Relaxed point defects in Al3PS5Cu2Cd (P-4)

Each is one defect in a periodic cell, named by the atoms that it adds and removes. Nearby atoms may have rearranged, and its site needn't be the most stable one. Unless it was free, the lattice is the bulk crystal's, which may come from another functional.

Cu in place of one Al atom (Al23Cd8Cu17P8S40, charge -1, atomic moments summing to 0.9 μB), relaxed in r2SCAN:
96
Lattice="7.624 7.624 0 -7.624 7.624 0 0 0 16.3333" pbc="T T T"
Al -1.893 1.943 0.049
Cu -5.691 9.501 -0.001
Al -1.957 9.56 0.05
P 0.052 1.925 1.331
S -3.81 5.715 1.292
S 3.819 5.7 1.311
S -3.801 9.541 1.304
S 3.804 9.543 1.304
P -0.033 5.705 1.363
P 0.041 9.538 1.367
P -0.029 13.344 1.358
Cu -3.814 3.817 2.6
Cu -3.791 7.646 2.566
Cu 3.813 7.623 2.58
Cu -3.769 11.401 2.582
Al -0.01 0.049 2.678
Al -0.01 3.773 2.705
Al 0.01 7.619 2.708
Al 0.007 11.447 2.722
S -5.713 7.595 3.948
S -1.921 3.796 3.973
S 1.92 3.846 3.952
S 1.917 7.596 3.965
S -1.902 7.659 3.966
S 5.707 7.651 3.961
S -1.891 11.421 3.984
S 1.916 11.471 3.971
Al -1.896 1.91 5.234
Cu 1.892 1.907 5.213
Cu -1.895 5.726 5.244
Al 1.891 5.707 5.237
Cu 1.895 9.53 5.238
Cu -1.89 13.356 5.249
Al 1.888 13.355 5.244
Al -1.887 9.539 5.25
S -0.034 1.917 6.517
S -3.847 5.72 6.49
S 0.035 5.714 6.528
S 3.777 5.708 6.487
S -3.784 9.539 6.479
S -0.029 9.542 6.533
S 3.844 9.54 6.488
S 0.037 13.344 6.538
Cd -3.823 7.635 8.144
Cd 3.814 7.623 8.134
Cd 0.005 0.016 8.173
Cd -3.811 3.816 8.167
Cd 0.001 3.809 8.192
Cd 3.804 3.807 8.168
Cd -0.001 7.626 8.17
Cd -0.002 11.442 8.2
S -1.91 3.836 9.841
S 1.909 3.781 9.849
S -1.917 7.594 9.8
S 5.707 7.592 9.801
S -5.713 7.664 9.814
S 1.916 7.66 9.8
S 1.914 11.406 9.844
S -1.919 11.46 9.842
Cu -5.722 5.731 11.121
Al -1.911 5.731 11.078
Cu 1.903 5.74 11.109
Al 5.72 5.729 11.081
Al -5.719 9.521 11.111
Cu -1.911 9.515 11.127
Al 1.906 9.517 11.086
Cu 5.727 9.513 11.125
S 0.026 1.922 12.384
S -3.777 5.701 12.355
S -0.031 5.71 12.362
S 3.839 5.716 12.357
S -3.84 9.54 12.379
S 0.03 9.538 12.371
S 3.781 9.537 12.364
S -0.038 13.327 12.365
Al -7.582 7.614 13.64
Al -3.857 7.61 13.626
Al -0.003 7.621 13.617
Al 3.821 7.626 13.609
Cu -3.812 3.813 13.735
Cu 0.041 3.854 13.789
Cu 3.767 3.854 13.765
Cu -0.004 11.438 13.754
S -1.917 3.797 15.032
S 1.913 3.81 15.048
P -5.713 7.613 14.988
P -1.917 7.649 14.965
P 1.915 7.595 14.974
P 5.718 7.641 14.975
S -1.923 11.412 15.031
S 1.915 11.432 15.029
Al 1.93 5.634 16.329
Al -5.7 5.704 16.307
Al -1.946 5.687 16.301
Al 5.671 5.676 16.309
Al 1.955 9.558 16.314

Cd in place of one S atom (Al24Cd9Cu16P8S39, charge +2), relaxed in r2SCAN:
96
Lattice="7.624 7.624 0 -7.624 7.624 0 0 0 16.3333" pbc="T T T"
Al -1.947 1.949 0.001
S -3.798 5.697 1.253
P -0.028 5.715 1.349
S 3.826 5.723 1.252
S 3.813 9.543 1.302
P 0.017 1.919 1.373
P 0.078 9.542 1.355
P -0.023 13.338 1.352
Cd -3.764 9.516 1.773
Cu -3.818 3.824 2.602
Cu 3.808 7.619 2.58
Al -0.02 3.829 2.736
Al 0.038 7.619 2.707
Al 7.602 7.616 2.72
Al 0.032 11.447 2.724
Cu 3.814 4.288 2.947
Cu -3.808 7.128 2.958
S 5.698 7.653 3.949
S -1.926 3.786 3.957
S 1.885 3.837 4.007
S -5.743 7.595 4.002
S 1.926 7.597 3.957
S -1.884 7.683 3.961
S -1.891 11.38 3.969
S 1.921 11.467 3.965
Cu -1.924 5.725 5.224
Cu 5.703 5.718 5.225
Cu 1.894 9.529 5.234
Al -1.905 1.906 5.255
Cu 1.884 1.902 5.286
Al 1.866 5.748 5.294
Al -1.887 9.531 5.327
Al 1.865 13.311 5.3
S -0.051 1.912 6.526
S -3.853 5.709 6.489
S -0.008 5.728 6.521
S 3.77 5.713 6.484
S -3.788 9.533 6.503
S -0.013 9.536 6.536
S 3.833 9.534 6.477
S -0.009 13.319 6.524
Cd 3.817 7.632 8.144
Cd -0.016 3.819 8.185
Cd 3.807 3.823 8.179
Cd -3.817 7.609 8.162
Cd -0.001 7.624 8.189
Cd 7.613 7.619 8.164
Cd 0 11.434 8.212
Cd 3.817 11.421 8.169
S -1.914 3.824 9.838
S 1.898 3.799 9.825
S -1.916 7.587 9.807
S 5.711 7.594 9.801
S -5.724 7.651 9.796
S 1.919 7.659 9.799
S 1.918 11.423 9.836
S -1.918 11.45 9.836
Al 1.895 1.903 11.041
Al 5.714 5.723 11.05
Cu -5.72 5.74 11.108
Al -1.906 5.715 11.058
Cu 1.905 5.736 11.096
Cu -1.901 9.509 11.101
Al 1.913 9.529 11.055
Cu 5.716 9.51 11.109
S 3.842 5.71 12.342
S -3.848 9.548 12.329
S 0.032 1.928 12.354
S -3.78 5.699 12.351
S -0.021 5.683 12.351
S 0.032 9.546 12.351
S 3.782 9.553 12.354
S -0.034 13.321 12.355
Al -3.811 7.632 13.528
Al 0.024 7.614 13.543
Al 3.816 7.629 13.554
Al 7.614 7.626 13.555
Cu -3.81 3.814 13.72
Cu -0.001 3.807 13.735
Cu 3.809 3.812 13.672
Cu 0.005 11.435 13.722
P -5.705 7.589 14.931
P -1.905 7.639 14.918
P 1.915 7.603 14.942
P 5.716 7.66 14.944
S -1.912 3.799 15.018
S 1.937 3.839 14.994
S 1.915 11.447 15.012
S -1.928 11.457 14.977
Al 1.781 1.943 16.17
Al -1.698 9.589 16.165
Al -1.925 5.685 16.273
Al 1.917 5.693 16.322
Al 5.702 5.711 16.278
Al 1.997 9.561 16.278
Al 1.918 13.295 16.321

Cd in place of one S atom (Al24Cd9Cu16P8S39, charge -2), relaxed in r2SCAN:
96
Lattice="7.624 7.624 0 -7.624 7.624 0 0 0 16.3333" pbc="T T T"
Al -1.953 1.955 0.008
Al -1.932 9.587 0.029
Al 1.925 13.308 0.014
P -0.001 1.92 1.339
S -3.806 5.716 1.27
P -0.046 5.729 1.278
S 3.817 5.694 1.291
S 3.796 9.542 1.298
S -3.817 9.552 1.307
P -0.046 13.339 1.339
P 0.043 9.553 1.357
Cu -3.819 3.828 2.585
Cu -3.801 7.624 2.572
Cu 3.807 7.616 2.571
Cu -3.728 11.437 2.645
Al -0.094 3.845 2.675
Al 0.034 7.607 2.684
Al 7.576 7.632 2.711
Al 0.006 11.455 2.75
S 1.834 3.947 3.801
S -5.742 7.594 3.887
S -1.867 7.552 3.86
S 1.934 7.596 3.942
S 1.939 11.53 3.946
S -1.962 3.781 3.959
S 5.672 7.629 3.954
S -1.852 11.339 3.986
Cu 1.28 1.963 4.811
Al 5.637 9.517 5.242
Cu 1.956 9.578 5.18
Cu -1.934 13.301 5.23
Cu -1.924 5.708 5.261
Al 1.918 5.72 5.267
Al -5.723 5.765 5.277
Al -1.924 9.323 5.336
Cd -4.3 10.087 6.121
S -0.18 1.888 6.537
S 3.775 5.548 6.513
S 0.04 5.706 6.519
S -3.862 5.905 6.524
S 0.099 9.548 6.472
S 3.799 9.566 6.53
S 0.022 13.368 6.514
Cd -3.14 8.214 7.778
Cd -3.8 3.96 8.133
Cd 3.874 7.516 8.064
Cd -0.05 11.412 8.145
Cd 0.17 3.8 8.176
Cd -7.422 7.611 8.214
Cd -0.013 7.666 8.159
Cd -3.941 10.779 8.672
S -1.877 3.839 9.8
S 5.774 7.609 9.757
S -5.526 7.706 9.793
S 1.969 7.694 9.773
S 1.907 11.46 9.819
S -1.833 11.514 9.932
S -1.801 7.554 9.953
S 1.748 3.882 10.136
Al 1.929 9.559 11.026
Al 1.842 1.861 11.114
Al -1.861 5.681 11.107
Cu -5.708 5.819 11.085
Al 5.775 5.79 11.08
Cu -1.894 9.531 11.149
Cu 5.719 9.523 11.068
Cu 1.902 5.91 11.225
S 3.792 9.56 12.345
S -0.023 1.897 12.419
S -3.768 5.693 12.374
S 3.891 5.743 12.374
S -3.862 9.556 12.373
S 0.082 9.562 12.378
S 0.007 13.356 12.399
S -0.025 5.696 12.472
Al -3.811 7.631 13.559
Al 7.621 7.623 13.638
Al 0.005 7.652 13.605
Al 3.814 7.655 13.578
Cu 3.823 3.827 13.716
Cu 0.007 11.449 13.747
Cu 3.806 11.435 13.726
Cu 0.005 3.783 13.79
P -1.923 7.689 14.949
S -1.929 3.805 15.027
S 1.937 3.809 15.027
P -5.698 7.608 14.973
P 1.922 7.61 14.967
P 5.697 7.655 14.978
S -1.911 11.43 15.023
S 1.919 11.454 15.031
Al -1.97 5.72 16.261
Al 1.941 5.668 16.33
Al 5.661 5.686 16.301
Al -5.669 9.563 16.32
Al 1.949 9.571 16.306

Cd in place of one S atom (Al24Cd9Cu16P8S39, charge -4), loosely relaxed in r2SCAN:
96
Lattice="7.624 7.624 0 -7.624 7.624 0 0 0 16.3333" pbc="T T T"
Al -1.916 1.921 0.007
Al 1.916 5.628 0.05
Al -5.675 9.547 0.003
Al -1.896 9.558 0.04
Al -1.868 13.288 0.02
Al 1.876 13.308 0.069
S -3.763 5.655 1.201
P 0.016 1.894 1.327
S 3.833 5.684 1.261
S -3.794 9.539 1.304
S 3.806 9.515 1.274
P 0.003 5.546 1.424
P 0.065 9.522 1.378
P -0.024 13.482 1.433
Cu -3.604 7.565 2.473
Cu 3.745 7.578 2.551
Cu 3.716 11.437 2.561
Cu -3.742 11.451 2.629
Al 0.072 7.528 2.662
Al 0.048 11.52 2.669
Al -0.056 3.548 2.992
Al 0.019 0.449 3.212
S -5.528 7.227 3.695
S -1.794 7.593 3.882
S -1.828 11.478 3.905
S -2.095 3.879 3.966
S 1.984 3.933 3.998
S 1.919 7.569 3.974
S 5.53 7.579 3.974
S 1.9 11.36 3.971
Cu 0.589 2.055 4.988
Al -2.052 9.542 5.117
Al -1.916 1.919 5.163
Al -5.63 5.635 5.25
Al 1.983 5.734 5.335
Cu -1.929 5.762 5.298
Cu 1.646 9.468 5.261
Cu -1.894 13.334 5.321
Cd -4.539 9.284 5.686
S 3.593 9.487 6.398
S 0.071 5.737 6.546
S -0.23 9.619 6.544
S 0.124 13.461 6.501
S 3.815 5.511 6.644
S -3.808 5.882 6.624
S -1.024 2.027 7.215
Cd -6.567 8.205 7.248
Cd -3.676 3.759 8.057
Cd 4.067 7.638 8.096
Cd -3.66 10.889 8.132
Cd 0.026 7.712 8.151
Cd -0.008 11.606 8.192
Cd 0.109 3.945 8.335
Cd -3.729 8.175 8.311
S 1.996 7.674 9.748
S 5.885 7.548 9.79
S -5.825 7.64 9.803
S 1.983 11.405 9.8
S -1.92 3.849 9.948
S 2.003 3.818 9.931
S -1.801 7.531 9.894
S -1.829 11.488 9.937
Al -5.739 9.481 11.039
Al 1.94 9.518 11.025
Cu -5.721 5.725 11.082
Cu 1.924 5.805 11.118
Al 5.75 5.782 11.074
Cu 5.725 9.422 11.088
Cu -1.862 9.501 11.123
Al -1.888 5.706 11.153
S 0.039 1.913 12.394
S -3.792 5.713 12.398
S 0.009 5.697 12.43
S 3.864 5.695 12.39
S -3.835 9.516 12.353
S 0.091 9.535 12.384
S 3.784 9.528 12.373
S -0.005 13.328 12.419
Al -7.603 7.626 13.616
Al -3.804 7.629 13.607
Al 0.032 7.629 13.618
Al 3.826 7.606 13.592
Cu -3.781 11.401 13.719
Cu 3.813 11.428 13.738
Cu 0.043 3.779 13.77
Cu 0.011 11.432 13.763
S -1.894 3.773 15.01
S 1.956 3.795 15.038
P -5.693 7.594 14.99
P -1.889 7.64 14.979
P 1.935 7.569 14.99
P 5.721 7.62 14.973
S -1.899 11.4 15.043
S 1.923 11.45 15.047
Al -1.865 5.645 16.313
Al 1.951 9.555 16.301

Cd in place of one S atom (Al24Cd9Cu16P8S39, charge +1, atomic moments summing to 0.4 μB), relaxed in r2SCAN:
96
Lattice="7.624 7.624 0 -7.624 7.624 0 0 0 16.3333" pbc="T T T"
S -3.798 5.699 1.246
S 3.826 5.72 1.246
P -0.025 5.711 1.346
S 3.813 9.542 1.303
P -0.026 13.333 1.346
P -0.076 1.915 1.375
P 0.168 9.538 1.36
Cd -3.771 9.521 1.633
Cu -3.816 3.828 2.598
Cu 3.811 7.615 2.578
Al -0.036 3.821 2.726
Al 0.053 7.623 2.694
Al 7.585 7.616 2.708
Al 0.048 11.436 2.711
Cu 3.816 4.274 2.934
Cu -3.81 7.151 2.934
S -1.876 7.678 3.948
S -1.933 3.794 3.97
S 1.877 3.838 3.994
S -5.753 7.591 3.989
S 1.932 7.588 3.965
S 5.692 7.643 3.963
S -1.879 11.383 3.958
S 1.929 11.471 3.973
Al -1.906 1.907 5.249
Cu -1.927 5.736 5.227
Cu 5.702 5.707 5.228
Cu 1.894 9.527 5.231
Cu 1.883 1.901 5.264
Al 1.859 5.735 5.285
Al -1.885 9.53 5.297
Al 1.859 13.321 5.29
S -0.048 1.914 6.523
S -3.861 5.717 6.489
S -0.008 5.724 6.53
S 3.764 5.702 6.483
S -3.787 9.534 6.481
S -0.019 9.537 6.531
S 3.833 9.535 6.479
S -0.007 13.321 6.534
Cd 3.815 7.625 8.136
Cd -0.018 3.815 8.193
Cd 3.806 3.811 8.175
Cd -3.818 7.622 8.153
Cd -0.002 7.628 8.188
Cd 7.613 7.624 8.167
Cd 0.002 11.431 8.213
Cd 3.815 11.428 8.165
S -1.922 3.836 9.842
S 1.902 3.792 9.828
S -1.92 7.594 9.804
S 5.704 7.592 9.799
S -5.72 7.659 9.795
S 1.922 7.657 9.798
S 1.922 11.424 9.84
S -1.919 11.452 9.837
Al 1.902 1.901 11.059
Cu -5.711 5.745 11.11
Al -1.91 5.729 11.07
Cu 1.909 5.733 11.099
Al 5.717 5.723 11.059
Cu -1.905 9.513 11.109
Al 1.915 9.526 11.059
Cu 5.718 9.513 11.105
S -0.023 5.697 12.347
S 3.844 5.695 12.346
S 0.037 9.546 12.345
S 3.784 9.547 12.35
S -3.846 9.553 12.345
S -0.029 13.333 12.346
S 0.029 1.928 12.352
S -3.78 5.722 12.363
Al -0.002 0.005 13.567
Al -3.808 7.648 13.578
Al 0.017 7.621 13.557
Al 3.817 7.617 13.553
Cu -3.807 3.818 13.709
Cu -0.002 3.813 13.728
Cu 3.81 3.812 13.714
Cu 0.015 11.44 13.709
P -5.721 7.604 14.949
P 1.923 7.594 14.936
P -1.886 7.655 14.936
P 5.711 7.65 14.938
S -1.915 3.804 15.009
S 1.91 3.816 15.01
S -1.894 11.434 14.986
S 1.922 11.45 15.002
Al 1.779 1.938 16.289
Al -1.922 5.694 16.264
Al 1.918 5.673 16.309
Al -1.707 9.586 16.292
Al 2.018 9.561 16.267
Al 5.652 9.572 16.323
Al -1.923 13.31 16.262
Al 1.916 13.301 16.31

Cd in place of one S atom (Al24Cd9Cu16P8S39, charge -1, atomic moments summing to 0.4 μB), loosely relaxed in r2SCAN:
96
Lattice="7.624 7.624 0 -7.624 7.624 0 0 0 16.3333" pbc="T T T"
Al -1.94 1.964 0.014
Al -1.908 9.592 0.038
S -3.785 5.728 1.277
P -0.003 5.71 1.303
S 3.834 5.723 1.276
S -3.805 9.557 1.302
S 3.813 9.556 1.309
P 0.003 13.367 1.305
P 0.014 1.933 1.353
P 0.088 9.552 1.353
Cu -3.789 3.843 2.599
Cu -3.741 7.639 2.573
Cu 3.826 7.626 2.58
Cu -3.748 11.458 2.596
Al -0.037 3.834 2.724
Al 0.105 7.599 2.678
Al 7.585 7.638 2.706
Al 0.105 11.491 2.691
S 1.903 3.865 3.884
S -5.72 7.591 3.871
S -1.798 7.604 3.85
S -1.798 11.493 3.856
S -1.933 3.824 3.988
S 1.979 7.562 3.983
S 5.687 7.644 3.976
S 1.981 11.531 3.987
Cu 1.282 1.908 4.885
Al -1.801 9.55 5.084
Cu 1.932 9.543 5.198
Al 5.648 9.545 5.246
Al 1.938 5.67 5.287
Cu 5.689 5.698 5.276
Al -5.687 5.793 5.289
Cu -1.929 5.776 5.272
Cd -4.107 9.566 6.035
S 0.047 5.713 6.514
S 3.797 9.545 6.536
S 0.031 9.557 6.466
S 0.048 13.374 6.516
S -0.185 1.932 6.577
S 3.783 5.425 6.577
S -3.838 6.007 6.585
Cd -3.791 3.955 8.097
Cd 3.823 7.482 8.059
Cd -0.032 7.673 8.121
Cd -0.024 11.428 8.146
Cd 0.067 3.855 8.219
Cd -7.569 7.625 8.196
Cd -3.87 8.113 8.359
Cd -3.841 10.912 8.421
S -1.916 3.846 9.823
S -1.861 7.564 9.843
S 5.693 7.603 9.778
S 1.92 7.674 9.754
S 1.926 11.426 9.8
S -1.84 11.503 9.894
S 1.838 3.857 9.995
S -5.796 7.621 9.967
Al 1.923 9.533 11.024
Al 1.833 1.919 11.133
Al -1.882 5.712 11.086
Al 5.736 5.767 11.082
Cu -1.883 9.516 11.107
Cu 5.714 9.519 11.084
Cu 1.894 5.848 11.164
Cu 1.894 13.278 11.174
S -3.846 9.559 12.339
S 3.781 9.562 12.343
S -0.03 1.941 12.423
S -3.762 5.711 12.372
S -0.031 5.715 12.418
S 3.855 5.732 12.368
S 0.065 9.56 12.359
S -0.045 13.341 12.419
Al -0.004 0.016 13.624
Al -3.791 7.651 13.565
Al 0.012 7.654 13.597
Al 3.817 7.651 13.572
Cu -3.81 3.815 13.722
Cu -3.796 11.442 13.707
Cu 0 3.824 13.786
Cu 0.004 11.432 13.757
P -5.687 7.633 14.948
S -1.925 3.815 15.032
S 1.94 3.817 15.014
P 1.927 7.611 14.958
P -1.901 7.689 14.963
P 5.701 7.666 14.97
S -1.91 11.426 15.026
S 1.926 11.466 15.021
Al -5.659 5.711 16.319
Al -1.938 5.716 16.283
Al 1.959 5.671 16.321
Al 5.685 5.691 16.292
Al -5.662 9.575 16.316
Al 1.981 9.578 16.29

Cd in place of one P atom (Al24Cd9Cu16P7S40, charge +1, atomic moments summing to 0.9 μB), relaxed in r2SCAN:
96
Lattice="7.624 7.624 0 -7.624 7.624 0 0 0 16.3333" pbc="T T T"
Al -5.666 5.701 0.037
Al 1.959 5.664 0.027
Al -1.875 9.574 0.013
Cd 0.027 1.892 1.17
S -3.789 5.713 1.319
S 3.831 5.709 1.318
S -3.733 9.548 1.304
S 3.71 9.546 1.309
P -0.018 5.626 1.383
P 0.033 9.536 1.391
P -0.015 13.421 1.397
Cu -3.777 7.631 2.597
Cu 3.804 7.626 2.589
Cu -3.793 11.438 2.62
Cu 3.796 11.44 2.615
Al 0.015 7.597 2.743
Al 0.012 11.461 2.76
Al 0.001 3.876 2.987
Al 0.019 15.183 2.995
S -1.976 3.774 4.026
S 1.978 3.839 4.035
S -5.624 7.583 4.041
S -1.902 7.644 3.969
S 1.933 7.588 3.97
S 5.652 7.654 4.021
S -1.906 11.415 3.976
S 1.928 11.469 3.982
Cu 1.892 9.525 5.238
Al -5.678 5.687 5.313
Cu -1.864 5.728 5.265
Al 1.943 5.739 5.303
Cu -5.715 9.525 5.298
Al -1.873 9.53 5.26
Al 5.692 9.525 5.33
Cu -1.861 13.332 5.268
S -0.041 1.908 6.539
S -3.793 5.691 6.534
S 0.065 5.705 6.539
S 3.827 5.717 6.528
S -3.751 9.537 6.508
S -0.019 9.538 6.53
S 3.802 9.533 6.533
S 0.065 13.336 6.546
Cd 0.02 3.807 8.206
Cd -7.609 7.624 8.19
Cd -3.795 7.627 8.16
Cd 0.009 7.63 8.17
Cd 3.821 7.623 8.187
Cd -3.782 11.428 8.192
Cd 0.007 11.427 8.202
Cd 3.821 11.424 8.219
S 1.932 3.783 9.843
S -1.895 7.586 9.806
S 5.731 7.594 9.822
S -5.695 7.66 9.811
S 1.909 7.657 9.815
S -1.884 3.812 9.853
S -1.889 11.444 9.859
S 1.908 11.414 9.858
Cu -5.724 5.743 11.11
Al -1.881 5.715 11.056
Cu 1.905 5.728 11.1
Al -5.698 9.521 11.076
Cu -1.878 9.495 11.125
Al 1.901 9.521 11.079
Cu 5.727 9.504 11.143
Al -1.886 13.345 11.071
S -3.766 5.694 12.321
S 3.846 5.683 12.329
S 0.05 1.929 12.373
S -0.018 5.703 12.361
S -3.817 9.533 12.361
S 0.041 9.547 12.389
S 3.776 9.53 12.365
S -0.021 13.331 12.374
Al -3.766 7.595 13.55
Al 0.01 0.012 13.585
Al 0.01 7.615 13.593
Al 3.783 7.589 13.552
Cu 0.009 3.82 13.732
Cu -3.737 11.434 13.711
Cu 0.003 11.444 13.747
Cu 3.755 11.443 13.694
S -1.951 3.858 14.948
P -5.669 7.57 14.917
P 5.687 7.637 14.921
S 1.964 3.874 14.954
P -1.89 7.642 14.972
P 1.908 7.587 14.975
S -1.882 11.45 15.062
S 1.899 11.469 15.05
Al -5.384 9.58 16.111
Al 5.4 9.61 16.167
Al -1.953 5.682 16.315
Al 5.676 5.721 16.328
Al 1.894 9.564 16.295

Cd in place of one P atom (Al24Cd9Cu16P7S40, charge +3), relaxed in r2SCAN:
96
Lattice="7.624 7.624 0 -7.624 7.624 0 0 0 16.3333" pbc="T T T"
Al -1.962 5.744 0.026
Al 5.662 5.713 0.016
Al -5.665 5.699 0.054
Al 1.948 5.741 0.077
Al -1.816 9.579 0.084
Cd 0.332 1.923 0.899
S -3.801 5.729 1.332
S 3.825 5.719 1.331
S -3.761 9.567 1.285
S 3.74 9.57 1.34
P -0.028 5.723 1.394
P 0.066 9.543 1.437
P -0.022 13.357 1.375
Cu -3.85 3.851 2.642
Cu 3.793 7.628 2.605
Cu -3.786 7.65 2.594
Cu -3.795 11.447 2.631
Al 0.013 7.633 2.811
Al 0.008 11.453 2.809
Al -0.006 3.99 2.941
Al 0.006 15.109 2.907
S -1.95 3.743 3.972
S 1.947 3.823 3.994
S -5.667 7.62 3.981
S 1.943 7.593 3.991
S -1.924 7.658 3.98
S 5.682 7.695 3.957
S -1.92 11.418 3.988
S 1.924 11.478 4.007
Cu -1.844 5.695 5.227
Cu -1.845 13.378 5.234
Al -1.897 1.901 5.34
Cu 1.892 1.904 5.288
Al -5.688 5.721 5.31
Al 1.941 5.729 5.308
Al -1.89 9.537 5.294
Cu 1.887 9.528 5.268
S -3.784 5.705 6.495
S 0.06 5.702 6.534
S 3.84 5.719 6.499
S -3.784 9.541 6.508
S 3.825 9.533 6.519
S 0.058 13.351 6.541
S -0.026 1.896 6.562
S -0.03 9.53 6.55
Cd -3.804 7.619 8.146
Cd 0.016 3.812 8.214
Cd -0.008 7.617 8.198
Cd 3.801 7.62 8.172
Cd -3.78 11.441 8.18
Cd 0.002 11.435 8.208
Cd 3.806 11.439 8.191
Cd -0.005 15.232 8.226
S -1.906 3.809 9.848
S 5.693 7.547 9.844
S -5.689 7.631 9.834
S -1.929 7.584 9.836
S 1.908 7.642 9.836
S 1.94 3.802 9.852
S -1.903 11.422 9.876
S 1.911 11.42 9.864
Al -5.721 9.522 11.035
Al -1.899 5.7 11.057
Cu 1.928 5.728 11.144
Al 1.895 9.522 11.069
Cu 5.688 9.486 11.102
Al -1.913 13.305 11.096
Cu -5.719 5.726 11.158
Cu -1.902 9.49 11.152
S 0.023 1.933 12.33
S -3.766 5.6 12.384
S 3.835 5.595 12.432
S -0.03 5.728 12.364
S -3.855 9.491 12.393
S 3.778 9.496 12.38
S 0.035 9.561 12.395
S -0.036 13.33 12.403
Al 0.011 0.037 13.54
Al -3.792 7.518 13.54
Cu -0.002 3.816 13.621
Al -0.012 7.638 13.59
Al 3.77 7.561 13.56
Cu -3.85 11.296 13.846
Cu 3.847 11.324 13.807
Cu 0.004 11.443 13.766
P 5.718 7.645 14.941
S -1.839 3.868 15.028
P -5.71 7.623 14.967
P 1.896 7.611 14.982
P -1.923 7.674 14.989
S 1.755 3.861 15.1
S -1.904 11.433 15.076
S 1.91 11.47 15.062
Al -4.705 9.646 15.594
Al 5.129 9.622 15.972
Al 1.895 9.575 16.323

Cd in place of one P atom (Al24Cd9Cu16P7S40, charge -1), loosely relaxed in r2SCAN:
96
Lattice="7.624 7.624 0 -7.624 7.624 0 0 0 16.3333" pbc="T T T"
Al 1.938 5.608 0.029
Al 5.702 5.771 0.016
Al -1.854 9.584 0.006
Al -5.68 5.751 0.051
Cd 0.034 1.863 1.011
S -3.776 5.709 1.313
S 3.829 5.712 1.316
S -3.675 9.543 1.296
S 3.667 9.544 1.308
P -0.013 5.477 1.428
P 0.033 9.539 1.402
P -0.005 13.579 1.443
Cu -3.746 7.632 2.584
Cu 3.809 7.631 2.594
Cu -3.767 11.43 2.606
Cu 3.801 11.433 2.615
Al 0.019 7.524 2.704
Al 0.014 11.542 2.721
Al 0.002 3.473 2.981
Al 0.044 0.34 3.053
S 2.001 3.833 4.033
S -1.881 7.629 3.975
S 1.922 7.577 3.97
S -1.889 11.434 3.98
S 1.917 11.473 3.983
S -1.987 3.784 4.057
S -5.576 7.576 4.062
S 5.642 7.642 4.065
Al -1.859 9.533 5.225
Cu 1.883 9.521 5.224
Al -5.688 5.695 5.299
Cu -1.891 5.73 5.283
Al 1.926 5.714 5.274
Cu -5.713 9.525 5.29
Al 5.644 9.529 5.314
Cu -1.889 13.328 5.299
S -0.063 1.911 6.528
S 0.056 5.699 6.538
S 3.792 5.71 6.546
S -3.728 9.542 6.506
S -0.022 9.541 6.527
S -3.815 5.688 6.558
S 3.77 9.536 6.557
S 0.06 13.336 6.553
Cd 0.01 7.625 8.147
Cd 0.012 0.013 8.172
Cd 0.018 3.797 8.191
Cd -3.798 7.637 8.155
Cd 3.813 7.616 8.188
Cd -3.787 11.423 8.196
Cd 0.007 11.427 8.193
Cd 3.816 11.426 8.23
S -1.879 3.808 9.848
S 1.921 3.767 9.845
S -1.886 7.582 9.793
S 5.732 7.607 9.811
S -5.702 7.675 9.802
S 1.895 7.661 9.809
S 1.898 11.41 9.864
S -1.883 11.454 9.854
Al -1.875 5.712 11.054
Cu 1.893 5.725 11.086
Cu -5.741 5.753 11.097
Al -5.697 9.516 11.107
Cu -1.869 9.493 11.113
Al 1.888 9.516 11.087
Al -1.879 13.361 11.069
Cu 5.722 9.509 11.156
S -3.768 5.695 12.278
S 3.845 5.692 12.288
S 0.047 1.937 12.383
S -0.018 5.692 12.355
S -3.798 9.526 12.358
S 0.035 9.538 12.398
S 3.755 9.517 12.358
S -0.025 13.351 12.373
Al -3.751 7.572 13.549
Al 0.01 0.027 13.632
Al 0.011 7.596 13.607
Al 3.775 7.568 13.562
Cu 3.7 11.446 13.671
Cu -3.675 11.459 13.683
Cu 0.013 11.455 13.741
Cu 0.01 3.821 13.795
S -2.013 3.856 14.906
S 2.031 3.874 14.909
P -5.626 7.572 14.886
P 5.651 7.647 14.901
P -1.876 7.629 14.982
P 1.896 7.571 14.988
S -1.856 11.479 15.073
S 1.885 11.487 15.071
Al -5.432 9.58 16.185
Al -1.92 5.627 16.315
Al 1.883 9.565 16.299
Al 5.465 9.623 16.257
